Tetragonal BeCdGeTe4 from first principles

This crystal was modelled from BeHgGeSe4 (I-4; itself a constructed crystal) by replacing Se by Te, then replacing Hg by Cd.

The geometry is from HSE06 (our DFT code, 420 eV cutoff) under symmetry constraints. Values from r2SCAN (our DFT code) and the machine-learned potential PET-MAD-S 1.6 follow a separate relaxation.

Computing times, on virtual CPUs of a shared AMD EPYC server
Method | k-points | One run
HSE06 (our DFT code) | 4×4×4 | 87 s on 2 CPUs
r2SCAN (our DFT code) | 6×6×6 | 83 s on 1 CPU
TASK (GPAW) | 6×6×6 | not given
mBEEF (VASP) | 6×6×6 | not given
r2SCAN0 (our DFT code) | 3×3×3 | 2 min on 1 CPU
PET-MAD-S 1.6 | n/a | under 1 s on 1 CPU
One run is the wall time to compute the 7-atom cell from scratch, at fixed geometry with those k-points, plus any analysis of its bands, orbitals and charges, which differs between methods. Semilocal runs correct the energies, forces and stresses of HSE06 (our DFT code) and r2SCAN0 (our DFT code) for a coarse k-mesh, and a single run's time leaves them out.

Spin-orbit coupling is left out of the properties listed below, though the crystal holds Te.

data_BeCdGeTe4
_symmetry_space_group_name_H-M 'I-4'
_symmetry_Int_Tables_number 82
_cell_length_a 6.114
_cell_length_b 6.114
_cell_length_c 11.438
_cell_angle_alpha 90
_cell_angle_beta 90
_cell_angle_gamma 90
loop_
_atom_site_label
_atom_site_fract_x
_atom_site_fract_y
_atom_site_fract_z
Be1 0.5 0 0.25
Ge1 0 0 0.5
Te1 0.2699 0.2643 0.1445
Cd1 0 0 0

Be has 4 Te at 2.46 Å; Cd has 4 Te at 2.84 Å; Ge has 4 Te at 2.61 Å.

At 0 K, HSE06 finds no imaginary vibration at the zone centre.

Property | HSE06 | r2SCAN | PET-MAD-S 1.6
Band gap (eV) | 1.14 | 0.74 | n/a
Formation energy (eV/atom) | −0.320 | −0.299 | −0.312
Volume per atom (Å³) | 30.54 | 30.70 | 30.53
Bulk modulus (GPa) | n/a | n/a | 34
Harmonic-mean electron mass (m_e) | n/a | 0.311 | n/a
Harmonic-mean hole mass (m_e) | n/a | 0.24 | n/a

In HSE06 the gap is indirect. r2SCAN0 typically makes a semiconductor's gap 0.7 eV too wide. The hybrid r2SCAN0 in our DFT code disagrees on the band gap, giving 2.02 eV. WC in the program GPAW disagrees on the band gap, giving 0.12 eV.